Relaxed structures: amorphous SiO2/HfO2 with an oxide layer of 75% Sc and 25% Hg

Each slab has the added oxide between SiO2 below and HfO2 above. Learned potentials melted, quenched and relaxed it. DFT then relaxed only its middle, for up to 12 steps.

A slab (Hf24Hg2O107Sc6Si24), relaxed in r2SCAN:
163
Lattice="10.5 0 0 0 10.5 0 0 0 28" pbc="T T F"
O 7.792 6.409 5.088
O 9.318 0.576 5.201
O 6.5 4.325 5.241
O 5.131 6.697 5.196
O 0.735 9.336 5.225
O 4.4 3.028 5.278
O 9.634 3.344 5.371
O 7.236 1.981 5.526
O 1.735 3.892 5.463
O 2.828 7.731 5.485
O 10.344 5.91 5.579
Si 6.416 5.857 5.662
Si 5.953 2.95 5.843
O 9.013 8.357 5.841
Si 8.843 1.992 5.861
Si 9.833 9.723 5.938
Si 0.259 4.372 5.982
Si 9.035 6.769 6.043
Si 2.049 9.017 6.083
Si 3.193 3.701 6.191
O 2.794 10.474 6.19
Si 3.943 6.858 6.298
O 3.531 5.275 6.672
O 3.059 2.506 7.313
O 6.294 5.914 7.292
O 9.304 1.963 7.43
O 5.747 2.725 7.431
Si 2.815 0.906 7.543
O 4.352 7.884 7.534
O 9.842 10.011 7.538
O 0.318 4.396 7.609
O 8.743 6.346 7.616
O 1.593 8.544 7.565
O 1.346 0.961 8.234
Si 10.226 0.905 8.264
O 3.918 0.04 8.428
Si 7.461 5.685 8.394
O 7.516 4.09 8.711
Si 4.272 8.98 8.74
Si 6.482 2.851 8.85
Si 0.509 5.035 9.104
O 1.245 6.498 9.104
Si 1.5 8.091 9.123
O 6.983 1.321 9.2
O 5.711 9.252 9.486
O 3.033 8.473 9.717
O 1.51 3.994 9.832
O 9.923 0.809 9.856
O 5.385 3.365 9.923
O 7.309 6.292 9.866
O 0.319 8.854 9.925
O 9.653 5.097 9.95
Si 6.732 10.439 10.049
O 8.109 9.688 10.434
Si 9.741 9.874 10.634
O 3.164 2.191 10.865
Si 8.505 5.785 10.918
Si 4.408 3.225 11.163
Si 2.051 3.414 11.226
O 5.857 0.501 11.326
O 9.122 7.168 11.449
O 3.388 4.398 11.707
Sc 3.963 9.953 11.978
O 8.023 4.761 12.051
O 2.089 10.27 12.074
O 0.985 3.165 12.347
O 10.045 9.819 12.253
O 5.293 2.884 12.486
Si 5.91 1.363 12.784
O 4.222 8.327 12.859
Si 0.984 9.879 13.145
O 7.442 1.529 13.196
Sc 9.796 7.421 13.191
O 4.755 0.559 13.52
O 0.386 5.788 13.745
O 1.136 8.317 13.674
O 5.735 5.694 13.795
Sc 7.634 4.518 13.997
Sc 0.687 3.766 14.199
O 8.248 6.464 14.252
Hf 4.379 4.261 14.393
O 3.229 6.097 14.407
Hf 4.855 7.341 14.376
O 1.016 0.338 14.455
O 2.618 3.376 14.83
O 6.502 8.471 14.837
Hg 7.75 0.599 14.944
O 9.33 3.633 14.881
O 9.201 8.676 14.867
O 6.093 3.4 14.965
Hf 1.499 6.731 15.045
Si 7.906 7.747 15.139
Hg 2.823 0.069 15.417
O 1.091 5.15 16.281
O 4.358 4.814 16.397
O 4.541 7.514 16.456
O 4.519 10.3 16.494
O 7.71 4.856 16.714
O 0.774 7.751 16.663
O 7.773 10.103 16.712
O 7.802 2.319 16.836
O 0.761 2.559 16.771
O 7.879 7.521 16.75
O 4.266 2.409 16.923
Hf 2.585 3.648 16.997
Hf 9.408 3.642 16.975
Hf 6.046 3.61 17.086
Sc 9.589 8.869 17.089
Sc 5.957 8.992 17.073
O 2.386 0.066 18.061
Hf 4.285 6.434 18.206
O 9.751 10.498 18.189
Hf 4.229 0.932 18.273
Hf 7.783 0.989 18.347
O 2.604 5.171 18.325
O 9.675 5.208 18.267
Hf 7.776 6.205 18.313
Hf 0.924 6.449 18.276
Hf 0.843 1.226 18.359
O 5.951 5.158 18.459
O 6.016 10.407 18.544
O 6.058 7.668 18.7
O 9.562 7.695 18.739
O 6.13 2.416 18.762
O 2.52 2.519 18.776
O 9.491 2.482 18.762
O 2.608 7.609 18.774
O 0.813 1.286 20.41
O 4.31 1.287 20.41
O 7.811 1.287 20.411
O 0.813 6.537 20.401
O 4.313 6.538 20.401
O 7.814 6.538 20.403
O 0.813 3.812 20.599
O 4.31 3.812 20.597
O 7.811 3.814 20.599
O 0.812 9.064 20.599
O 4.318 9.066 20.598
O 7.816 9.067 20.596
Hf 2.561 2.695 20.892
Hf 6.06 2.698 20.889
Hf 9.561 2.698 20.89
Hf 2.565 7.949 20.882
Hf 6.066 7.949 20.882
Hf 9.563 7.949 20.885
Hf 0.813 0.033 21.993
Hf 4.315 0.033 21.992
Hf 7.814 0.033 21.993
Hf 0.814 5.285 21.987
Hf 4.312 5.285 21.985
Hf 7.813 5.286 21.987
O 2.56 1.326 22.367
O 6.058 1.33 22.365
O 9.565 1.328 22.365
O 2.563 4.136 22.416
O 6.06 4.14 22.411
O 9.562 4.138 22.414
O 2.561 6.578 22.354
O 6.063 6.581 22.357
O 9.565 6.579 22.359
O 2.565 9.383 22.412
O 6.068 9.386 22.414
O 9.561 9.384 22.417

A slab (Hf24Hg2O107Sc6Si24), relaxed in r2SCAN:
163
Lattice="10.5 0 0 0 10.5 0 0 0 29" pbc="T T F"
O 2.317 4.683 5.316
O 4.77 3.497 5.509
O 10.159 4.002 5.478
O 4.715 6.122 5.586
O 7.372 3.883 5.868
Si 3.841 4.795 5.908
O 1.594 2.268 6.089
Si 1.159 3.825 6.104
O 6.919 7.622 6.12
O 6.469 1.469 6.341
Si 6.066 3.047 6.392
Si 8.874 3.632 6.429
O 2.811 0.039 6.462
O 8.157 9.908 6.462
Si 5.41 7.195 6.596
O 8.982 2.022 6.723
O 4.389 8.449 6.664
O 9.612 7.793 6.876
Si 7.846 0.887 7.019
Si 8.081 8.376 7.004
Si 2.26 1.358 7.238
Si 3.17 9.232 7.355
O 3.602 4.779 7.507
O 1.856 8.238 7.522
O 1.033 4.197 7.691
O 8.996 4.578 7.752
O 5.712 3.369 7.964
Si 0.318 7.854 7.997
O 3.384 2.216 8.05
O 5.585 6.609 8.111
O 1.217 0.791 8.341
Si 4.162 3.597 8.449
O 7.768 0.681 8.604
Si 10.361 4.846 8.605
O 7.567 8.204 8.563
O 3.718 9.927 8.731
O 0.245 6.421 8.771
O 10.392 9.069 8.973
Si 6.361 7.44 9.329
Si 0.536 10.452 9.509
O 5.535 0.945 9.776
Si 7.086 1.41 9.872
O 7.651 2.932 10.024
O 4.12 3.739 10.035
O 10.119 4.124 10.027
O 5.522 8.66 9.994
Si 4.729 10.041 9.963
O 9.911 0.871 10.177
O 6.781 6.54 10.584
O 1.653 10.146 10.618
Si 8.836 3.65 10.931
O 7.561 0.699 11.285
Si 3.977 3.115 11.546
O 4.06 10.216 11.47
Si 9.178 0.959 11.611
O 2.757 1.964 11.56
Si 2.553 0.363 11.736
O 8.335 4.906 11.75
O 9.331 2.525 12.012
Si 7.39 6.183 12.077
O 5.316 2.482 12.173
O 3.505 4.396 12.408
O 9.621 10.349 12.612
O 8.325 7.359 12.7
Sc 5.89 0.756 13.048
O 6.292 9.207 13.11
O 1.925 10.405 13.125
O 6.295 5.709 13.168
Hg 1.763 4.406 13.262
Hf 8.416 9.091 13.663
Hg 4.523 8.719 14.037
O 0.002 4.494 14.075
O 7.631 0.744 14.217
O 4.556 0.714 14.461
O 10.486 8.861 14.502
Si 1.294 9.773 14.508
Sc 5.958 4.582 14.714
O 8.076 3.791 14.893
O 2.73 9.065 15.132
O 3.898 4.615 15.206
Si 9.617 4.151 15.329
O 1.229 0.552 15.54
O 7.883 8.649 15.494
Hf 7.879 1.877 15.724
Sc 3.356 0.523 15.923
O 6.08 2.599 16.02
O 9.928 2.712 16.129
O 6.514 5.85 16.141
Sc 8.274 6.994 16.255
O 9.71 5.362 16.42
O 2.706 2.434 16.459
Si 3.298 3.947 16.491
Hf 0.803 1.848 17.454
O 2.076 4.57 17.451
O 7.448 0.931 17.586
O 10.027 0.325 17.719
O 4.759 0.495 17.682
O 4.492 4.016 17.669
O 9.832 7.69 17.699
O 2.113 0.218 17.838
O 4.721 7.546 17.825
Sc 0.623 6.004 17.934
O 1.904 7.584 17.883
O 7.106 4.032 18.046
O 7.239 7.507 17.951
Hf 5.888 2.318 18.084
Hf 5.913 5.854 18.109
Sc 5.834 9.21 18.193
Hf 0.667 9.201 18.253
O 9.711 2.499 18.927
Hf 8.61 0.598 19.27
O 9.638 5.696 19.308
Hf 3.311 7.513 19.331
Hf 3.388 0.542 19.372
Hf 8.504 4.03 19.428
Hf 3.125 4.088 19.374
Hf 8.597 7.559 19.411
O 1.873 2.317 19.464
O 4.39 5.715 19.546
O 4.435 2.33 19.555
O 4.426 9.293 19.625
O 9.726 9.301 19.7
O 7.206 9.433 19.701
O 7.211 2.195 19.832
O 1.847 5.739 19.803
O 7.136 5.857 19.852
O 1.903 9.267 19.871
O 3.037 0.545 21.462
O 8.289 0.538 21.47
O 3.035 4.047 21.466
O 8.286 4.044 21.47
O 8.283 7.543 21.468
O 3.031 7.554 21.464
O 0.512 0.546 21.657
O 5.763 0.545 21.663
O 0.51 4.047 21.658
O 5.763 4.045 21.663
O 0.507 7.548 21.658
O 5.758 7.545 21.66
Hf 1.628 2.296 21.947
Hf 1.624 5.799 21.949
Hf 1.627 9.297 21.946
Hf 6.878 2.295 21.956
Hf 6.875 5.797 21.954
Hf 6.876 9.295 21.953
Hf 4.29 0.544 23.048
Hf 9.545 0.542 23.049
Hf 4.288 7.547 23.049
Hf 4.291 4.045 23.05
Hf 9.543 4.044 23.051
Hf 9.54 7.545 23.05
O 2.999 2.298 23.419
O 8.252 2.297 23.425
O 2.995 5.801 23.42
O 8.249 5.797 23.424
O 2.998 9.302 23.42
O 8.249 9.294 23.426
O 0.192 2.294 23.471
O 5.439 2.295 23.476
O 0.189 5.796 23.473
O 5.436 5.796 23.476
O 0.191 9.296 23.473
O 5.438 9.293 23.476

A slab (Hf24Hg2O107Sc6Si24), relaxed in r2SCAN:
163
Lattice="10.5 0 0 0 10.5 0 0 0 29" pbc="T T F"
O 1.498 8.148 5.296
O 4.139 8.991 5.425
O 9.318 9.075 5.398
O 3.448 6.298 5.716
O 6.758 9.815 5.665
Si 2.994 7.885 5.899
Si 0.307 8.926 6.087
O 0.81 10.486 6.19
Si 8.231 9.89 6.324
Si 5.265 9.789 6.351
O 5.073 0.924 6.526
O 8.931 0.849 6.715
O 4.364 3.748 6.756
O 0.397 2.699 6.968
Si 3.603 5.219 6.976
Si 0.012 1.104 7.078
Si 4.455 2.186 7.363
O 2.082 4.79 7.407
O 2.825 8.132 7.506
O 10.45 8.149 7.505
O 2.952 1.601 7.561
O 5.263 8.869 7.729
O 8.076 9.159 7.757
Si 1.056 3.74 8.077
O 4.382 6.175 8.084
O 8.307 6.559 8.176
Si 9.045 8.014 8.335
Si 4.171 7.804 8.365
O 0.596 0.721 8.576
O 5.297 2.321 8.762
Si 2.056 1.378 8.895
O 6.665 4.502 8.877
O 10.365 4.466 8.883
O 1.786 2.922 9.297
Si 7.367 5.907 9.367
Si 6.538 3.021 9.532
O 7.831 2.056 9.641
O 3.964 7.9 9.945
O 9.388 8.211 9.914
O 2.954 0.54 9.965
O 6.428 7.076 10.157
Si 9.958 4.837 10.404
O 8.42 5.446 10.527
O 0.438 6.149 10.693
Si 5.242 8.086 10.93
O 6.119 3.415 11.027
O 5.22 9.764 11.019
Si 10.387 7.652 11.073
Si 3.895 0.28 11.287
Hg 8.181 0.96 11.296
O 1.088 8.696 11.284
O 10.057 3.674 11.478
O 3.745 4.431 11.579
O 4.373 1.719 11.856
Si 4.788 3.288 11.933
O 5.173 7.461 12.397
O 2.988 10.09 12.424
Hg 2.148 5.457 12.532
O 9.668 7.456 12.489
Si 1.783 9.043 12.736
Sc 6.518 5.978 12.833
O 8.534 10.242 12.887
O 5.617 3.736 13.299
O 2.457 7.67 13.286
O 1.58 3.206 13.406
Sc 10.095 3.491 13.432
O 8.265 5.067 13.639
Si 9.172 6.508 13.723
O 7.577 7.396 13.675
O 0.641 9.767 13.653
O 0.187 5.523 13.822
Si 9.746 0.034 14.04
O 9.846 1.628 14.12
O 5.857 0.394 14.32
Sc 7.114 9.39 14.396
O 5.555 5.875 14.69
Si 2.388 3.043 14.772
O 3.591 4.169 14.801
Si 5.178 4.268 14.769
Sc 3.898 7.519 14.814
O 3.027 1.609 15.05
O 9.296 6.819 15.34
O 9.028 9.757 15.335
O 3.058 9.255 15.402
Hf 4.415 0.318 15.63
O 5.628 8.73 15.642
O 2.275 6.834 15.849
O 6.146 3.654 15.862
Sc 7.652 5.616 15.891
Sc 0.521 5.862 15.908
O 1.471 3.638 15.988
O 9.161 4.364 16.585
O 4.88 1.613 17.213
Hf 2.293 8.434 17.152
O 4.245 7.269 17.325
O 7.615 7.533 17.316
O 0.33 7.608 17.302
Hf 9.257 8.985 17.498
O 0.643 10.047 17.47
O 7.425 10.082 17.549
O 6.949 5.15 17.647
O 3.999 9.807 17.623
O 3.955 4.416 17.727
Hf 5.793 8.613 17.713
O 0.685 5.18 17.811
Hf 5.793 3.443 17.935
Hf 2.041 3.709 17.943
Si 9.223 3.65 18.058
O 7.906 2.635 18.214
O 0.02 2.663 18.366
O 2.444 1.948 18.754
Hf 0.734 0.749 19.042
Hf 4.102 0.762 19.043
Hf 4.074 6.083 19.032
O 2.344 7.406 19.026
Hf 7.372 0.84 19.114
Hf 7.532 6.329 19.129
Hf 0.548 6.547 19.181
O 5.794 7.332 19.324
O 9.245 7.559 19.271
O 9.116 4.743 19.364
O 9.293 10.379 19.358
O 5.72 2.048 19.474
O 5.796 9.989 19.52
O 5.692 4.774 19.631
O 2.306 4.873 19.637
O 2.298 10.121 19.634
O 0.527 0.732 21.22
O 4.012 0.724 21.214
O 7.532 0.726 21.219
O 0.529 5.981 21.214
O 4.029 5.977 21.217
O 7.51 5.98 21.219
O 4.021 3.448 21.401
O 0.522 3.458 21.417
O 7.517 3.454 21.407
O 0.527 8.704 21.406
O 4.025 8.7 21.409
O 7.529 8.704 21.416
Hf 2.275 4.571 21.698
Hf 5.767 4.573 21.702
Hf 9.27 4.569 21.7
Hf 2.276 9.822 21.7
Hf 5.775 9.815 21.698
Hf 9.279 9.823 21.706
Hf 0.523 1.985 22.803
Hf 4.019 1.984 22.795
Hf 7.52 1.987 22.797
Hf 0.527 7.237 22.797
Hf 4.024 7.234 22.801
Hf 7.524 7.233 22.803
O 2.271 0.693 23.175
O 5.77 0.693 23.162
O 9.277 0.695 23.177
O 2.277 3.136 23.226
O 5.767 3.134 23.226
O 9.265 3.134 23.225
O 2.277 5.944 23.169
O 5.769 5.941 23.18
O 9.272 5.944 23.166
O 2.274 8.386 23.227
O 5.774 8.383 23.228
O 9.279 8.384 23.229

A slab (Hf24Hg2O107Sc6Si24), relaxed in r2SCAN:
163
Lattice="10.5 0 0 0 10.5 0 0 0 29" pbc="T T F"
O 9.98 6.447 5.331
O 8.835 9.25 5.352
O 1.002 4.284 5.678
O 8.344 1.584 5.759
Si 9.176 7.733 5.97
O 4.013 0.08 6.133
O 3.7 4.014 6.095
O 8.813 4.104 6.073
O 5.351 8.254 6.126
O 2.123 1.965 6.198
Si 10.143 5.045 6.172
O 7.734 7.048 6.162
Si 8.335 0.041 6.281
O 6.27 3.27 6.343
Si 2.203 3.553 6.503
Si 7.845 2.907 6.594
O 1.362 9.98 6.557
O 6.756 10.362 6.62
O 5.545 5.747 6.713
Si 5.262 9.753 6.749
Si 2.582 0.539 6.785
Si 6.294 7.138 6.843
Si 5.084 4.227 6.911
O 10.095 8.07 7.267
O 9.394 0.018 7.536
Si 0.196 9.522 7.622
O 10.331 5.324 7.774
O 1.98 3.914 8.091
O 7.871 2.614 8.209
O 4.989 9.603 8.336
O 2.798 0.661 8.385
O 6.611 7.559 8.39
O 4.756 4.007 8.481
Si 0.583 4.335 8.821
O 10.26 2.956 8.993
O 0.914 9.46 9.071
Si 5.798 8.626 9.363
Si 8.781 2.57 9.53
Si 2.011 0.054 9.708
Si 4.841 4.221 10.033
O 0.901 5.219 10.142
O 6.846 9.547 10.166
O 3.601 5.157 10.337
O 8.444 1.224 10.363
O 8.538 3.875 10.448
O 6.178 5.025 10.446
O 4.759 7.905 10.405
O 9.46 9.351 10.503
O 1.592 1.347 10.668
O 2.77 9.515 10.685
O 4.826 2.82 10.841
Si 8.147 10.196 10.873
Si 2.219 5.272 11.1
Si 7.381 4.489 11.358
Si 3.452 8.204 11.358
O 2.384 6.892 11.542
Hg 10.178 7.874 11.588
O 2.094 3.844 11.94
Si 1.577 2.256 12.075
O 7.967 5.743 12.147
Si 5.499 2.472 12.287
O 6.935 3.275 12.345
O 5.489 0.905 12.527
O 7.911 10.1 12.49
O 0.13 2.345 12.79
O 3.81 8.684 12.859
O 2.532 1.332 13.126
O 10.319 6.456 13.05
Si 8.744 6.344 13.43
O 4.636 3.131 13.475
O 4.708 5.818 13.785
O 8.052 7.761 13.752
Si 7.531 9.295 13.821
Sc 4.383 0.147 13.938
Sc 9.574 3.421 14.196
O 5.947 9.155 14.294
Hg 1.225 0.39 14.374
Si 4.53 4.385 14.484
Sc 4.218 7.575 14.55
O 8.508 5.345 14.672
O 8.225 2.367 15.032
O 8.162 9.979 15.13
O 3.152 4.155 15.251
O 2.479 6.874 15.438
O 0.373 3.843 15.512
O 3.339 9.375 15.482
O 5.465 0.999 15.602
O 5.781 4.221 15.572
O 0.467 9.687 15.778
Sc 7.096 5.733 16.141
Hf 1.709 5.05 16.237
Hf 6.777 2.468 16.256
O 5.431 7.099 16.29
Sc 6.346 9.787 16.302
Hf 1.889 8.395 16.587
Sc 9.255 9.975 16.881
O 0.532 6.639 16.991
O 7.623 0.781 17.242
O 7.731 4.182 17.194
O 7.951 8.446 17.199
O 3.268 5.293 17.713
Hf 4.691 6.638 18.106
O 3.352 8.262 18.091
O 1.025 4.419 18.242
O 0.306 8.732 18.207
O 10.444 1.105 18.34
O 6.808 6.259 18.304
O 5.876 9.666 18.336
O 6.263 2.649 18.452
Hf 0.004 6.302 18.866
Hf 7.104 4.348 19.126
Hf 7.327 8.214 19.068
Hf 7.015 0.909 19.194
Hf 10.426 2.971 19.173
O 9.21 4.722 19.291
O 8.503 9.936 19.432
O 4.942 4.923 19.483
Hf 2.874 4.539 19.562
Hf 4.047 9.605 19.57
Hf 0.199 10.061 19.595
O 2.157 10.205 19.696
O 8.945 7.288 19.841
O 5.261 7.75 19.835
O 8.574 2.212 19.865
O 1.819 2.704 19.875
O 1.777 6.296 19.885
O 5.173 0.782 20.029
O 0.022 3.465 21.446
O 3.521 3.463 21.449
O 7.026 3.468 21.452
O 0.027 8.714 21.459
O 3.536 8.717 21.457
O 7.032 8.719 21.462
O 0.027 0.94 21.64
O 3.527 0.941 21.647
O 0.027 6.193 21.645
O 3.527 6.194 21.644
O 7.028 0.944 21.653
O 7.027 6.195 21.651
Hf 1.776 2.059 21.931
Hf 5.276 2.059 21.938
Hf 8.778 2.059 21.934
Hf 1.778 7.31 21.939
Hf 5.279 7.311 21.943
Hf 8.779 7.313 21.944
Hf 0.025 4.723 23.029
Hf 3.523 4.724 23.031
Hf 7.026 4.724 23.035
Hf 0.029 9.977 23.036
Hf 3.528 9.975 23.038
Hf 7.029 9.977 23.043
O 1.774 3.434 23.399
O 5.274 3.434 23.405
O 8.776 3.435 23.403
O 1.781 8.685 23.408
O 5.279 8.687 23.413
O 8.779 8.686 23.416
O 1.775 0.627 23.462
O 5.275 0.627 23.467
O 8.782 0.628 23.464
O 1.776 5.873 23.46
O 5.273 5.873 23.466
O 8.778 5.874 23.464

A slab (Hf24Hg2O107Sc6Si24), relaxed in r2SCAN:
163
Lattice="10.5 0 0 0 10.5 0 0 0 29" pbc="T T F"
O 6.786 10.088 5.314
O 1.712 0.873 5.443
O 9.535 0.22 5.52
O 4.285 0.281 5.508
O 4.627 8.132 5.574
O 4.343 5.45 5.821
O 7.779 2.079 5.874
O 3.583 2.873 5.866
O 2.183 6.984 5.889
Si 5.308 9.598 5.925
Si 8.001 0.454 6.052
Si 3.167 1.306 6.075
O 9.868 6.897 6.199
Si 0.483 0.132 6.254
Si 3.774 6.914 6.285
O 8.024 4.979 6.465
O 0.832 9.074 6.528
Si 4.42 4.039 6.649
Si 0.841 7.464 6.677
Si 7.532 3.424 6.798
O 5.934 3.531 6.856
Si 8.569 6.41 7.088
O 7.524 7.674 7.33
O 5.565 9.463 7.522
O 7.997 10.326 7.582
O 0.487 0.898 7.701
O 3.092 1.121 7.68
O 3.866 6.94 7.93
O 8.294 2.97 8.149
Si 7.041 9.083 8.084
O 3.903 4.361 8.163
O 1.005 6.893 8.201
Si 1.804 0.98 8.646
O 9.058 6.115 8.598
Si 3.947 5.738 9.036
Si 10.351 6.751 9.357
O 2.022 10.084 9.442
O 5.526 5.967 9.601
O 1.781 2.179 9.725
Si 8.313 2.523 9.687
O 6.851 8.958 9.668
O 9.428 1.382 9.985
O 10.183 8.218 10.01
O 6.91 1.982 10.373
O 3.068 5.655 10.396
O 8.755 3.773 10.56
O 10.472 5.72 10.597
O 4.257 9.268 10.618
Si 5.825 9.068 10.931
Si 2.73 9.763 10.866
Si 6.112 6.115 11.109
Si 2.065 2.125 11.335
Si 9.189 5.064 11.385
O 7.72 5.91 11.399
Si 9.843 1.172 11.546
Si 0.166 8.627 11.537
O 1.825 8.613 11.575
O 2.765 0.694 11.675
O 3.026 3.362 11.698
O 5.964 7.638 11.701
O 10.361 10.2 11.745
Si 3.479 4.914 11.823
O 6.37 10.304 11.811
Si 6.935 1.321 11.879
O 5.123 5.097 11.948
O 0.542 2.213 11.993
O 8.485 1.406 12.41
O 9.855 7.768 12.583
O 9.61 4.771 12.878
O 6.042 2.015 13.048
O 2.803 5.512 13.144
Sc 8.183 7.275 13.535
Hg 6.651 3.821 13.779
Sc 0.386 3.883 14.14
O 7.143 8.852 14.238
O 1.9 2.561 14.312
O 7.266 5.618 14.323
Hg 6.045 0.284 14.752
Si 2.903 5.631 14.808
O 3.481 10.329 15.091
O 3.115 7.175 15.177
O 1.458 5.107 15.321
O 4.073 4.649 15.37
O 8.905 7.244 15.414
Hf 2.615 1.572 15.739
O 9.736 3.921 15.737
O 8.377 0.095 15.788
Sc 8.239 5.359 16.139
Hf 7.758 8.691 16.17
Hf 3.604 8.771 16.222
O 5.004 1.735 16.326
O 5.545 8.282 16.35
O 0.92 0.857 16.368
O 6.713 4.19 16.634
Hf 4.896 3.834 16.999
Hf 9.645 0.775 17.164
Sc 0.621 4.289 17.24
O 2.559 2.931 17.361
O 2.026 8.775 17.543
O 7.376 6.767 17.622
O 9.589 9.124 17.557
O 7.692 1.78 17.698
O 9.725 5.728 17.921
O 1.756 5.988 17.867
O 7.03 9.541 18.036
Hf 5.896 0.877 18.109
O 4.383 9.965 18.067
Hf 0.482 7.555 18.177
O 10.1 2.79 18.257
Sc 5.769 7.87 18.339
O 4.515 5.179 18.416
O 4.785 2.395 18.874
O 9.549 0.544 19.285
Hf 8.272 6.105 19.338
Hf 8.501 2.407 19.411
Hf 2.859 2.456 19.363
Hf 3.037 5.994 19.402
O 4.155 7.68 19.412
Sc 2.927 9.338 19.38
Hf 8.472 9.394 19.478
O 9.587 7.676 19.675
O 2.097 0.713 19.831
O 7.604 4.226 19.789
O 6.997 0.764 19.944
O 2.015 4.189 19.919
O 1.658 7.689 19.881
O 7.045 7.707 19.963
O 3.074 2.46 21.562
O 8.325 2.456 21.558
O 3.074 5.958 21.561
O 8.323 5.955 21.559
O 3.074 9.457 21.561
O 8.323 9.454 21.559
O 0.545 2.456 21.757
O 5.796 2.455 21.756
O 0.546 5.957 21.756
O 5.795 5.955 21.754
O 0.546 9.458 21.756
O 5.794 9.456 21.754
Hf 1.658 0.707 22.045
Hf 6.908 0.706 22.041
Hf 1.659 4.209 22.045
Hf 6.909 4.205 22.041
Hf 1.66 7.708 22.044
Hf 6.908 7.706 22.041
Hf 4.323 2.456 23.146
Hf 9.571 2.455 23.145
Hf 4.322 5.955 23.145
Hf 9.571 5.955 23.144
Hf 4.322 9.455 23.146
Hf 9.572 9.454 23.145
O 3.025 0.709 23.519
O 8.274 0.708 23.516
O 3.025 4.212 23.521
O 8.274 4.207 23.517
O 3.025 7.708 23.52
O 8.274 7.706 23.517
O 0.216 0.705 23.569
O 5.467 0.705 23.567
O 0.215 4.206 23.567
O 5.467 4.205 23.567
O 0.216 7.706 23.569
O 5.468 7.705 23.565

A slab (Hf24Hg2O107Sc6Si24), relaxed in r2SCAN:
163
Lattice="10.5 0 0 0 10.5 0 0 0 29" pbc="T T F"
O 10.209 9.089 5.405
O 7.659 10.104 5.396
O 9.969 1.146 5.493
O 5.818 1.536 5.51
O 5.078 9.391 5.47
O 4.571 6.675 5.586
O 2.568 8.235 5.606
O 1.618 2.688 5.756
Si 9.177 10.267 5.926
Si 6.171 0 5.971
O 4.926 4.071 5.957
O 2.42 5.132 5.997
O 7.561 3.459 6.145
Si 4.148 8.184 6.06
Si 1.2 8.951 6.12
O 1.77 10.483 6.131
Si 0.911 1.338 6.262
Si 6.017 2.934 6.349
Si 4.015 5.354 6.375
Si 1.333 4.062 6.59
O 10.188 4.301 6.597
Si 8.727 3.839 7.234
O 0.701 8.116 7.424
O 6.209 0.022 7.601
O 9.097 10.41 7.566
O 4.386 8.223 7.682
O 0.667 1.459 7.861
O 5.759 2.565 7.92
O 4.184 5.686 7.983
O 1.819 3.884 8.112
O 8.077 5.046 8.095
O 8.884 2.545 8.207
Si 9.695 1.157 8.452
Si 5.887 1.155 8.711
Si 4.749 7.035 8.743
O 6.361 6.863 8.953
Si 0.97 7.788 8.958
O 1.464 6.267 9.083
O 2.134 8.903 9.33
Si 7.038 5.406 9.38
O 4.58 0.743 9.536
Si 1.752 4.723 9.476
O 7.09 1.333 9.809
O 9.852 0.663 9.943
O 5.727 4.502 9.968
O 4.161 7.544 10.175
O 10.411 8.004 10.182
O 0.521 4.071 10.303
O 3.135 4.671 10.276
Si 3.068 8.655 10.606
O 7.992 5.39 10.682
Si 4.471 4.121 10.989
Si 4.45 0.921 11.158
O 4.099 2.513 11.298
Si 7.173 1.534 11.429
O 3.566 10.022 11.397
Si 9.977 0.691 11.537
Si 0.388 8.27 11.741
O 7.196 3.097 11.846
Si 0.383 3.585 11.847
O 2.069 8.078 11.796
O 5.855 0.748 11.951
O 0.363 1.959 11.971
O 8.46 0.824 12.096
Si 7.969 4.54 12.079
O 0.128 9.835 12.074
O 9.497 4.159 12.46
O 4.601 4.772 12.48
O 1.622 4.162 12.638
O 10.18 7.299 12.776
O 4.842 7.75 13.109
O 7.305 5.389 13.255
Sc 3.378 9.076 13.53
O 3.792 0.5 13.797
Sc 3.105 4.115 13.883
Hf 5.562 6.202 13.944
Hg 0.51 6.103 14.144
O 1.688 8.976 14.589
O 4.076 2.781 15.023
O 3.998 5.503 14.981
Si 4.226 1.164 15.198
O 1.3 4.639 15.282
O 6.755 7.301 15.431
O 4.189 8.821 15.525
O 5.8 0.728 15.587
O 6.349 4.518 15.918
Hf 6.029 9.171 16.092
O 8.862 3.845 16.34
O 3.219 0.676 16.417
Hf 7.891 5.723 16.41
Hf 2.387 9.122 16.376
Sc 7.082 2.735 16.534
Hg 9.625 10.371 16.56
Sc 4.217 4.241 16.655
O 2.091 7.232 16.889
O 7.777 9.834 16.967
Hf 0.489 4.255 17.085
O 2.439 3.388 17.33
O 9.805 6.027 17.27
O 0.925 10.34 17.37
O 5.315 2.805 17.531
O 0.174 2.451 18.034
O 5.676 9.137 18.019
Sc 2.307 1.543 18.106
O 4.181 5.575 18.198
O 7.234 6.088 18.154
O 7.653 2.28 18.45
O 2.587 9.145 18.632
Hf 2.607 6.871 18.707
O 1.186 5.307 18.838
O 9.304 8.218 19.008
Hf 7.619 9.408 19.072
O 3.986 1.148 19.25
Hf 9.902 6.194 19.332
O 9.209 0.235 19.397
Hf 5.707 2.273 19.371
Hf 5.671 6.112 19.438
Hf 0.481 9.547 19.395
Hf 9.406 2.352 19.497
Sc 4.368 9.583 19.592
O 9.265 4.337 19.659
O 4.165 7.532 19.816
O 6.496 0.448 19.964
O 1.288 0.773 19.966
O 6.163 4.195 19.99
O 1.067 7.602 19.971
O 6.773 7.813 20.025
O 10.483 2.45 21.575
O 5.234 2.452 21.579
O 5.237 5.95 21.578
O 10.489 5.953 21.578
O 5.237 9.453 21.58
O 10.486 9.454 21.578
O 2.512 2.452 21.777
O 7.762 2.451 21.775
O 2.516 5.95 21.776
O 7.765 5.951 21.773
O 2.515 9.452 21.776
O 7.763 9.451 21.782
Hf 1.401 0.7 22.061
Hf 6.652 0.701 22.064
Hf 1.401 4.201 22.062
Hf 6.651 4.201 22.062
Hf 1.403 7.701 22.062
Hf 6.652 7.701 22.064
Hf 9.238 2.45 23.163
Hf 3.987 2.451 23.166
Hf 3.989 5.949 23.165
Hf 9.238 5.95 23.163
Hf 9.241 9.45 23.166
Hf 3.989 9.451 23.165
O 0.036 0.702 23.535
O 5.285 0.703 23.537
O 0.034 4.201 23.533
O 5.284 4.2 23.535
O 0.036 7.702 23.534
O 5.285 7.699 23.536
O 2.843 0.701 23.588
O 8.095 0.703 23.59
O 2.842 4.202 23.591
O 8.093 4.201 23.586
O 2.845 7.702 23.587
O 8.094 7.698 23.59
